Relaxed structures from a DFT study of W substituting for Ni at the Σ3 (112)[1-10] symmetric tilt grain boundary in CsCl-type NiAl

They can include metastable forms and reference structures, such as a clean host or a free molecule. Learned potentials proposed many of the starting structures, and made any amorphous part.

A slab (Al88Ni87W), relaxed in r2SCAN with the first 24 atoms held:
176
Lattice="8.0999 4.9602 0 -8.0999 4.9602 0 0 0 37.57" pbc="T T F"
Al -3.037 2.486 18.064
Al 1.013 2.486 18.064
Ni -7.087 4.933 18.107
Ni -3.037 4.933 18.107
Ni 1.013 4.933 18.107
Ni 5.063 4.933 18.107
Al -3.037 7.446 18.064
Al 1.013 7.446 18.064
Al -1.012 0.849 19.371
Ni -5.062 3.335 19.375
Ni -1.012 3.335 19.375
Ni 3.038 3.335 19.375
Al -5.062 5.809 19.371
Al -1.012 5.809 19.371
Al 3.038 5.809 19.371
Ni -1.012 8.295 19.375
Ni -7.087 4.955 20.629
Ni -3.037 4.955 20.629
Ni 1.013 4.955 20.629
Ni 5.063 4.955 20.629
Al -3.037 2.508 20.678
Al 1.013 2.507 20.678
Al -3.037 7.468 20.678
Al 1.013 7.468 20.678
Al -3.04 4.101 6.502
Al 1.011 4.101 6.502
Al 5.06 4.101 6.501
Al 1.011 9.061 6.502
Ni 1.011 1.572 6.649
Ni -3.039 6.532 6.65
Ni 1.011 6.532 6.649
Ni 5.061 6.532 6.649
Al -1.014 2.478 7.5
Al 3.036 2.478 7.5
Al -1.014 7.438 7.5
Al 3.036 7.438 7.5
Ni -5.065 4.98 7.603
Ni -1.015 4.98 7.603
Ni 3.035 4.98 7.603
Ni 7.085 4.98 7.603
Al 1.012 0.806 8.838
Ni -3.038 3.286 8.804
Ni 1.012 3.286 8.804
Ni 5.062 3.286 8.803
Al -3.038 5.766 8.838
Al 1.012 5.766 8.838
Al 5.061 5.766 8.838
Ni 1.012 8.246 8.804
Ni -1.013 1.681 9.945
Al -5.063 4.145 9.934
Al -1.013 4.145 9.934
Al 3.037 4.145 9.934
Ni -5.063 6.642 9.945
Ni -1.013 6.641 9.945
Ni 3.037 6.641 9.945
Al -1.013 9.105 9.934
Al -3.038 2.471 11.134
Al 1.012 2.471 11.134
Ni -7.087 4.942 11.143
Ni -3.037 4.942 11.143
Ni 1.012 4.942 11.143
Ni 5.062 4.942 11.143
Al -3.038 7.431 11.134
Al 1.012 7.431 11.134
Al -1.012 0.828 12.291
Ni -5.063 3.302 12.278
Ni -1.012 3.302 12.278
Ni 3.038 3.302 12.278
Al -5.062 5.789 12.291
Al -1.012 5.789 12.291
Al 3.038 5.788 12.291
Ni -1.013 8.262 12.278
Ni 1.013 1.664 13.479
Al -3.037 4.139 13.464
Al 1.013 4.139 13.465
Al 5.063 4.139 13.464
Ni -3.037 6.624 13.48
Ni 1.013 6.625 13.479
Ni 5.063 6.625 13.48
Al 1.013 9.099 13.465
Al -1.012 2.484 14.644
Al 3.038 2.483 14.644
Ni -5.062 4.968 14.628
Ni -1.012 4.968 14.627
Ni 3.038 4.968 14.627
Ni 7.088 4.968 14.627
Al -1.012 7.444 14.644
Al 3.038 7.444 14.644
Al 1.013 0.831 15.806
Ni -3.037 3.327 15.788
Ni 1.013 3.327 15.789
Ni 5.063 3.327 15.788
Al -3.037 5.791 15.806
Al 1.013 5.791 15.806
Al 5.063 5.791 15.806
Ni 1.013 8.287 15.789
Ni -1.012 1.651 17.018
Al -5.062 4.141 16.985
Al -1.012 4.141 16.985
Al 3.038 4.141 16.985
Ni -5.062 6.612 17.018
Ni -1.013 6.612 17.018
Ni 3.038 6.612 17.018
Al -1.012 9.101 16.985
Ni -1.012 1.669 21.723
Ni -5.061 6.628 21.721
Ni -1.013 6.628 21.722
Ni 3.039 6.629 21.723
Al -5.062 4.16 21.756
Al -1.012 4.159 21.756
Al 3.038 4.16 21.757
Al -1.012 9.12 21.757
Al 1.012 0.848 22.932
Al -3.037 5.815 22.936
Al 1.014 5.808 22.932
Al 5.063 5.813 22.939
Ni 1.011 3.343 22.958
Ni -3.037 3.354 22.95
Ni 5.064 3.355 22.957
Ni 1.016 8.304 22.958
Al -1.016 2.499 24.091
Al 3.042 2.501 24.085
Ni -5.057 4.99 24.104
Ni -1.017 4.99 24.104
Ni 3.04 4.986 24.11
Ni 7.086 4.986 24.109
Al -1.015 7.46 24.085
Al 3.043 7.46 24.091
Ni 1.016 1.683 25.265
Al -3.037 4.163 25.283
Al 1.006 4.165 25.283
Al 5.063 4.165 25.303
Ni -3.037 6.647 25.29
Ni 1.01 6.643 25.265
Ni 5.063 6.636 25.292
Al 1.02 9.126 25.284
Al -1.01 0.843 26.437
Ni -5.056 3.31 26.43
Ni -1.018 3.31 26.429
Ni 3.028 3.304 26.415
Al -5.055 5.809 26.438
Al -1.019 5.809 26.438
Al 3.036 5.803 26.437
Ni -1.002 8.265 26.415
Al -3.037 2.513 27.635
Al 1.006 2.513 27.622
Ni -7.057 5.02 27.623
Ni -3.037 4.995 27.627
Ni 0.984 5.021 27.623
Al 1.02 7.473 27.622
Ni 5.063 5.011 27.682
Al -3.037 7.477 27.66
Al -5.052 4.142 28.73
Al -1.021 4.142 28.73
Al 3.001 4.142 28.699
Al -0.975 9.102 28.7
Ni -1.012 1.668 28.767
Ni -5.07 6.628 28.787
Ni -1.004 6.628 28.788
Ni 3.038 6.629 28.767
Ni 0.995 3.36 29.947
Ni 1.031 8.321 29.947
Al 1.003 0.853 30.037
Ni -3.037 3.385 29.974
Al 1.024 5.813 30.037
Al -3.036 5.782 30.105
Al 5.063 5.971 30.127
W 5.063 3.413 30.217
Ni -5.1 4.88 30.926
Ni -0.972 4.881 30.926
Ni 3.054 4.88 30.91
Ni 7.072 4.88 30.91
Al -0.977 2.471 31.091
Al 3.004 7.431 31.091
Al 2.877 2.409 31.187
Al -0.851 7.369 31.188

A slab (Al88Ni87W), relaxed in r2SCAN with the first 24 atoms held:
176
Lattice="8.0999 4.9602 0 -8.0999 4.9602 0 0 0 37.57" pbc="T T F"
Al -3.037 2.486 18.064
Al 1.013 2.486 18.064
Ni -7.087 4.933 18.107
Ni -3.037 4.933 18.107
Ni 1.013 4.933 18.107
Ni 5.063 4.933 18.107
Al -3.037 7.446 18.064
Al 1.013 7.446 18.064
Al -1.012 0.849 19.371
Ni -5.062 3.335 19.375
Ni -1.012 3.335 19.375
Ni 3.038 3.335 19.375
Al -5.062 5.809 19.371
Al -1.012 5.809 19.371
Al 3.038 5.809 19.371
Ni -1.012 8.295 19.375
Ni -7.087 4.955 20.629
Ni -3.037 4.955 20.629
Ni 1.013 4.955 20.629
Ni 5.063 4.955 20.629
Al -3.037 2.508 20.678
Al 1.013 2.507 20.678
Al -3.037 7.468 20.678
Al 1.013 7.468 20.678
Al -3.039 4.106 6.503
Al 1.011 4.106 6.503
Al 5.061 4.106 6.503
Al 1.011 9.066 6.503
Ni 1.011 1.577 6.651
Ni -3.039 6.537 6.651
Ni 1.011 6.537 6.651
Ni 5.061 6.537 6.651
Al -1.013 2.482 7.501
Al 3.036 2.482 7.502
Al -1.014 7.442 7.501
Al 3.036 7.442 7.501
Ni -5.064 4.984 7.605
Ni -1.014 4.984 7.605
Ni 3.036 4.984 7.605
Ni 7.086 4.984 7.605
Al 1.012 0.809 8.84
Ni -3.038 3.289 8.805
Ni 1.012 3.289 8.805
Ni 5.062 3.289 8.805
Al -3.038 5.769 8.84
Al 1.012 5.769 8.84
Al 5.062 5.769 8.84
Ni 1.012 8.249 8.805
Ni -1.013 1.685 9.946
Al -5.063 4.148 9.935
Al -1.013 4.148 9.935
Al 3.037 4.148 9.935
Ni -5.063 6.645 9.947
Ni -1.013 6.645 9.946
Ni 3.038 6.645 9.946
Al -1.013 9.108 9.935
Al -3.038 2.474 11.135
Al 1.012 2.474 11.135
Ni -7.087 4.945 11.145
Ni -3.037 4.945 11.145
Ni 1.012 4.945 11.145
Ni 5.063 4.945 11.145
Al -3.037 7.434 11.136
Al 1.012 7.434 11.135
Al -1.012 0.831 12.292
Ni -5.062 3.304 12.279
Ni -1.012 3.305 12.279
Ni 3.038 3.304 12.279
Al -5.062 5.791 12.292
Al -1.012 5.791 12.292
Al 3.038 5.791 12.292
Ni -1.012 8.265 12.279
Ni 1.013 1.667 13.481
Al -3.037 4.141 13.466
Al 1.013 4.141 13.466
Al 5.063 4.141 13.466
Ni -3.037 6.626 13.481
Ni 1.013 6.626 13.481
Ni 5.063 6.627 13.48
Al 1.013 9.101 13.466
Al -1.012 2.485 14.644
Al 3.038 2.485 14.645
Ni -5.062 4.968 14.627
Ni -1.012 4.97 14.628
Ni 3.038 4.968 14.627
Ni 7.088 4.97 14.629
Al -1.012 7.446 14.644
Al 3.038 7.445 14.645
Al 1.013 0.831 15.806
Ni -3.037 3.327 15.789
Ni 1.013 3.327 15.789
Ni 5.063 3.328 15.789
Al -3.037 5.791 15.806
Al 1.013 5.792 15.806
Al 5.062 5.792 15.806
Ni 1.014 8.288 15.789
Ni -1.012 1.652 17.017
Al -5.062 4.141 16.985
Al -1.012 4.142 16.985
Al 3.038 4.141 16.985
Ni -5.062 6.611 17.019
Ni -1.012 6.613 17.017
Ni 3.037 6.611 17.019
Al -1.012 9.102 16.985
Ni -1.012 1.667 21.706
Ni -5.063 6.631 21.731
Ni -1.012 6.626 21.728
Ni 3.039 6.631 21.731
Al -5.063 4.161 21.758
Al -1.012 4.157 21.754
Al 3.039 4.161 21.758
Al -1.012 9.119 21.761
Al 1.005 0.844 22.934
Al -3.039 5.807 22.932
Al 1.014 5.807 22.932
Al 5.071 5.805 22.933
Ni -3.036 3.347 22.954
Ni 1.013 3.347 22.955
Ni 5.064 3.342 22.958
Ni 1.013 8.301 22.958
Al -1.012 2.478 24.069
Al 3.034 2.51 24.098
Ni -5.068 4.997 24.108
Ni -1.013 4.972 24.106
Ni 3.043 4.997 24.108
Ni 7.088 4.954 24.133
Al -1.012 7.45 24.097
Al 3.042 7.471 24.099
Ni 1.014 1.682 25.266
Al -3.041 4.165 25.288
Al 1.016 4.164 25.288
Al 5.059 4.161 25.292
Ni -3.047 6.647 25.259
Ni 1.022 6.647 25.259
Ni 5.061 6.642 25.266
Al 1.017 9.121 25.292
Al -1.012 0.823 26.433
Ni -1.012 3.258 26.381
Al -5.063 5.821 26.439
Al -1.012 5.763 26.421
Al 3.038 5.821 26.439
Ni -5.046 3.342 26.463
Ni 3.022 3.342 26.463
Ni -1.012 8.245 26.454
Al -3.037 2.511 27.631
Al 1.012 2.51 27.631
Ni -7.072 5.025 27.626
Ni 5.046 5.026 27.626
Al -3.086 7.492 27.64
Al 1.06 7.491 27.641
Ni -3.068 5 27.653
Ni 1.043 4.999 27.653
Al -1.012 4.015 28.689
Ni -1.013 1.627 28.773
Al -5.067 4.142 28.774
Al 3.043 4.142 28.774
Ni -5.099 6.623 28.789
Ni 3.073 6.622 28.789
Al -1.013 9.139 28.75
W -1.014 6.568 28.893
Ni -3.033 3.353 29.994
Ni 1.008 3.352 29.993
Ni 5.046 3.359 30.015
Ni 1.028 8.32 30.014
Al 0.997 0.857 30.072
Al 5.078 5.816 30.072
Al -3.133 5.803 30.189
Al 1.108 5.803 30.187
Ni -1.012 4.878 30.901
Ni -5.13 4.904 30.968
Ni 3.105 4.904 30.968
Ni 7.087 4.948 30.963
Al -1.012 2.467 31.097
Al 3.003 2.486 31.116
Al 3.07 7.446 31.115
Al -1.011 7.548 31.228

A slab (Al88Ni87W), relaxed in r2SCAN with the first 24 atoms held:
176
Lattice="8.0999 4.9602 0 -8.0999 4.9602 0 0 0 37.57" pbc="T T F"
Al -3.037 2.486 18.064
Al 1.013 2.486 18.064
Ni -7.087 4.933 18.107
Ni -3.037 4.933 18.107
Ni 1.013 4.933 18.107
Ni 5.063 4.933 18.107
Al -3.037 7.446 18.064
Al 1.013 7.446 18.064
Al -1.012 0.849 19.371
Ni -5.062 3.335 19.375
Ni -1.012 3.335 19.375
Ni 3.038 3.335 19.375
Al -5.062 5.809 19.371
Al -1.012 5.809 19.371
Al 3.038 5.809 19.371
Ni -1.012 8.295 19.375
Ni -7.087 4.955 20.629
Ni -3.037 4.955 20.629
Ni 1.013 4.955 20.629
Ni 5.063 4.955 20.629
Al -3.037 2.508 20.678
Al 1.013 2.507 20.678
Al -3.037 7.468 20.678
Al 1.013 7.468 20.678
Al -3.037 3.796 6.282
Al 5.061 4.002 6.392
W -3.041 6.332 6.385
Al 1.002 4.095 6.491
Al 1.023 9.055 6.49
Ni 1.038 1.565 6.629
Ni 0.987 6.525 6.629
Ni 5.063 6.404 6.672
Al -1 2.436 7.496
Ni -5.014 4.973 7.523
Ni -1.062 4.972 7.524
Al 3.025 7.397 7.497
Al 3.024 2.496 7.563
Ni 3.033 4.962 7.621
Ni 7.091 4.961 7.62
Al -1.001 7.454 7.561
Ni -3.037 3.287 8.739
Al 1.027 0.795 8.822
Ni 1.001 3.28 8.792
Ni 5.063 3.309 8.807
Al 0.997 5.755 8.822
Ni 1.023 8.24 8.791
Al -3.037 5.785 8.85
Al 5.062 5.757 8.86
Ni -1.002 1.68 9.945
Al -5.055 4.14 9.911
Al -1.02 4.141 9.911
Al 3.025 4.141 9.948
Ni 3.026 6.64 9.944
Al -1 9.101 9.948
Ni -5.081 6.636 9.992
Ni -0.994 6.636 9.992
Al -3.038 2.473 11.112
Al 1.005 2.483 11.139
Ni -3.037 4.94 11.124
Ni 5.063 4.931 11.136
Ni -7.074 4.957 11.138
Ni 1 4.957 11.139
Al -3.037 7.434 11.14
Al 1.02 7.443 11.14
Al -1.01 0.831 12.289
Ni -5.05 3.304 12.27
Ni -1.024 3.304 12.269
Ni 3.033 3.307 12.296
Al -5.058 5.787 12.304
Al -1.016 5.788 12.304
Al 3.037 5.791 12.288
Ni -1.007 8.268 12.296
Ni 1.013 1.671 13.482
Al -3.037 4.14 13.46
Al 1.006 4.145 13.463
Al 5.063 4.142 13.466
Ni -3.037 6.625 13.487
Ni 1.012 6.631 13.481
Ni 5.063 6.626 13.471
Al 1.021 9.105 13.463
Al -1.015 2.485 14.639
Al 3.037 2.485 14.649
Ni -5.056 4.967 14.634
Ni -1.017 4.967 14.635
Ni 3.037 4.97 14.625
Ni 7.09 4.969 14.624
Al -1.011 7.445 14.649
Al 3.041 7.445 14.639
Al 1.013 0.831 15.806
Ni -3.037 3.331 15.791
Ni 1.01 3.326 15.786
Ni 5.063 3.328 15.79
Al -3.037 5.792 15.81
Al 1.012 5.791 15.806
Al 5.063 5.792 15.803
Ni 1.017 8.287 15.786
Ni -1.013 1.65 17.015
Al -5.062 4.141 16.987
Al -1.012 4.141 16.987
Al 3.037 4.142 16.984
Ni -5.062 6.611 17.019
Ni -1.012 6.611 17.019
Ni 3.038 6.61 17.014
Al -1.011 9.102 16.985
Ni -1.012 1.669 21.723
Ni -5.061 6.629 21.723
Ni -1.012 6.629 21.723
Ni 3.039 6.629 21.723
Al -5.062 4.16 21.757
Al -1.012 4.16 21.757
Al 3.038 4.16 21.757
Al -1.012 9.12 21.757
Al 1.013 0.85 22.933
Al -3.037 5.81 22.933
Al 1.013 5.81 22.933
Al 5.063 5.81 22.933
Ni -3.037 3.346 22.957
Ni 1.013 3.346 22.957
Ni 5.063 3.347 22.957
Ni 1.013 8.307 22.957
Al -1.012 2.504 24.09
Al 3.038 2.503 24.09
Ni -5.061 4.99 24.106
Ni -1.012 4.99 24.106
Ni 3.038 4.99 24.106
Ni 7.088 4.99 24.106
Al -1.012 7.464 24.09
Al 3.038 7.464 24.09
Ni 1.013 1.689 25.272
Al -3.037 4.169 25.287
Al 1.013 4.169 25.287
Al 5.063 4.169 25.287
Ni -3.037 6.649 25.272
Ni 1.013 6.649 25.272
Ni 5.063 6.649 25.271
Al 1.013 9.129 25.287
Al -1.012 0.849 26.434
Ni -5.062 3.314 26.431
Ni -1.012 3.315 26.431
Ni 3.038 3.314 26.431
Al -5.062 5.809 26.434
Al -1.012 5.809 26.434
Al 3.038 5.809 26.434
Ni -1.012 8.274 26.431
Al -3.037 2.522 27.633
Al 1.013 2.522 27.634
Ni -7.087 5.02 27.626
Ni -3.037 5.019 27.626
Ni 1.013 5.019 27.626
Ni 5.063 5.019 27.626
Al -3.037 7.482 27.633
Al 1.013 7.482 27.634
Al -5.062 4.145 28.73
Al -1.012 4.145 28.73
Al 3.038 4.145 28.73
Al -1.012 9.106 28.73
Ni -1.012 1.666 28.763
Ni -5.062 6.626 28.763
Ni -1.012 6.626 28.763
Ni 3.038 6.626 28.763
Ni -3.038 3.36 29.966
Ni 1.012 3.36 29.966
Ni 5.062 3.36 29.966
Ni 1.012 8.32 29.966
Al 1.012 0.858 30.068
Al -3.038 5.818 30.067
Al 1.012 5.818 30.068
Al 5.062 5.818 30.067
Ni -5.063 4.915 30.917
Ni -1.013 4.915 30.917
Ni 3.037 4.915 30.917
Ni 7.087 4.915 30.917
Al -1.013 2.483 31.067
Al 3.037 2.483 31.066
Al -1.013 7.444 31.066
Al 3.037 7.444 31.067

A slab (Al88Ni87W, net moment 0.8 μB), relaxed in r2SCAN with the first 24 atoms held:
176
Lattice="8.0999 4.9602 0 -8.0999 4.9602 0 0 0 37.57" pbc="T T F"
Al -3.037 2.486 18.064
Al 1.013 2.486 18.064
Ni -7.087 4.933 18.107
Ni -3.037 4.933 18.107
Ni 1.013 4.933 18.107
Ni 5.063 4.933 18.107
Al -3.037 7.446 18.064
Al 1.013 7.446 18.064
Al -1.012 0.849 19.371
Ni -5.062 3.335 19.375
Ni -1.012 3.335 19.375
Ni 3.038 3.335 19.375
Al -5.062 5.809 19.371
Al -1.012 5.809 19.371
Al 3.038 5.809 19.371
Ni -1.012 8.295 19.375
Ni -7.087 4.955 20.629
Ni -3.037 4.955 20.629
Ni 1.013 4.955 20.629
Ni 5.063 4.955 20.629
Al -3.037 2.508 20.678
Al 1.013 2.507 20.678
Al -3.037 7.468 20.678
Al 1.013 7.468 20.678
Al -3.038 3.787 6.266
Al 5.061 3.998 6.4
W -3.04 6.321 6.375
Al 0.998 4.096 6.491
Al 1.026 9.056 6.49
Ni 1.037 1.565 6.628
Ni 0.988 6.525 6.628
Ni 5.063 6.398 6.668
Al -1.002 2.435 7.493
Ni -5.001 4.974 7.526
Ni -1.076 4.973 7.526
Al 3.026 7.395 7.494
Al 3.023 2.494 7.562
Ni 3.032 4.96 7.619
Ni 7.091 4.959 7.618
Al -1 7.453 7.56
Ni -3.038 3.293 8.73
Al 1.03 0.795 8.82
Ni 0.997 3.28 8.79
Ni 5.062 3.3 8.808
Al 0.994 5.755 8.82
Ni 1.026 8.241 8.79
Al -3.038 5.784 8.864
Al 5.062 5.756 8.858
Ni -1.003 1.68 9.941
Al -5.054 4.139 9.914
Al -1.021 4.139 9.914
Al 3.024 4.14 9.947
Ni 3.027 6.64 9.94
Al -0.999 9.1 9.946
Ni -5.08 6.634 9.992
Ni -0.996 6.635 9.991
Al -3.038 2.473 11.108
Al 1.004 2.482 11.138
Ni -3.037 4.937 11.135
Ni 5.063 4.931 11.134
Ni -7.073 4.956 11.137
Ni 0.999 4.956 11.138
Al -3.037 7.434 11.143
Al 1.02 7.442 11.139
Al -1.011 0.83 12.287
Ni -5.05 3.303 12.271
Ni -1.025 3.302 12.271
Ni 3.032 3.307 12.294
Al -5.059 5.787 12.305
Al -1.016 5.787 12.304
Al 3.036 5.79 12.286
Ni -1.007 8.268 12.294
Ni 1.013 1.67 13.482
Al -3.037 4.139 13.464
Al 1.006 4.144 13.463
Al 5.063 4.142 13.465
Ni -3.037 6.624 13.489
Ni 1.012 6.63 13.482
Ni 5.062 6.626 13.47
Al 1.02 9.105 13.462
Al -1.015 2.484 14.64
Al 3.037 2.485 14.649
Ni -5.057 4.967 14.635
Ni -1.016 4.967 14.636
Ni 3.037 4.97 14.624
Ni 7.09 4.969 14.623
Al -1.011 7.445 14.649
Al 3.041 7.445 14.64
Al 1.013 0.831 15.806
Ni -3.037 3.33 15.792
Ni 1.01 3.326 15.786
Ni 5.063 3.328 15.79
Al -3.037 5.792 15.81
Al 1.013 5.791 15.806
Al 5.063 5.792 15.803
Ni 1.017 8.287 15.786
Ni -1.013 1.65 17.014
Al -5.062 4.141 16.987
Al -1.012 4.141 16.987
Al 3.037 4.142 16.984
Ni -5.063 6.611 17.019
Ni -1.012 6.611 17.019
Ni 3.039 6.61 17.014
Al -1.011 9.102 16.984
Ni -1.012 1.669 21.723
Ni -5.061 6.629 21.723
Ni -1.012 6.629 21.723
Ni 3.039 6.629 21.723
Al -5.062 4.16 21.758
Al -1.012 4.16 21.757
Al 3.038 4.16 21.757
Al -1.012 9.12 21.757
Al 1.013 0.85 22.933
Al -3.037 5.81 22.933
Al 1.013 5.81 22.933
Al 5.063 5.81 22.933
Ni -3.037 3.346 22.957
Ni 1.013 3.346 22.957
Ni 5.063 3.347 22.957
Ni 1.013 8.307 22.957
Al -1.012 2.503 24.09
Al 3.038 2.503 24.09
Ni -5.061 4.99 24.106
Ni -1.012 4.99 24.106
Ni 3.038 4.99 24.106
Ni 7.089 4.99 24.106
Al -1.012 7.463 24.09
Al 3.038 7.463 24.09
Ni 1.013 1.689 25.272
Al -3.037 4.168 25.287
Al 1.013 4.169 25.287
Al 5.063 4.169 25.287
Ni -3.037 6.649 25.272
Ni 1.013 6.649 25.272
Ni 5.063 6.649 25.272
Al 1.013 9.129 25.287
Al -1.012 0.849 26.434
Ni -5.062 3.314 26.431
Ni -1.012 3.314 26.431
Ni 3.038 3.314 26.431
Al -5.062 5.809 26.434
Al -1.012 5.809 26.434
Al 3.038 5.809 26.434
Ni -1.012 8.274 26.431
Al -3.037 2.521 27.634
Al 1.013 2.522 27.634
Ni -7.087 5.019 27.626
Ni -3.037 5.019 27.626
Ni 1.013 5.019 27.626
Ni 5.063 5.019 27.626
Al -3.037 7.482 27.634
Al 1.013 7.482 27.634
Al -5.062 4.145 28.73
Al -1.013 4.145 28.73
Al 3.038 4.145 28.73
Al -1.012 9.105 28.73
Ni -1.012 1.666 28.764
Ni -5.062 6.626 28.764
Ni -1.012 6.626 28.764
Ni 3.038 6.626 28.764
Ni -3.038 3.359 29.967
Ni 1.012 3.359 29.967
Ni 5.062 3.359 29.967
Ni 1.012 8.319 29.967
Al 1.012 0.858 30.068
Al -3.038 5.818 30.068
Al 1.012 5.818 30.068
Al 5.062 5.818 30.068
Ni -5.063 4.914 30.918
Ni -1.013 4.914 30.918
Ni 3.037 4.914 30.918
Ni 7.087 4.914 30.918
Al -1.013 2.483 31.067
Al 3.037 2.483 31.067
Al -1.013 7.443 31.067
Al 3.037 7.443 31.067
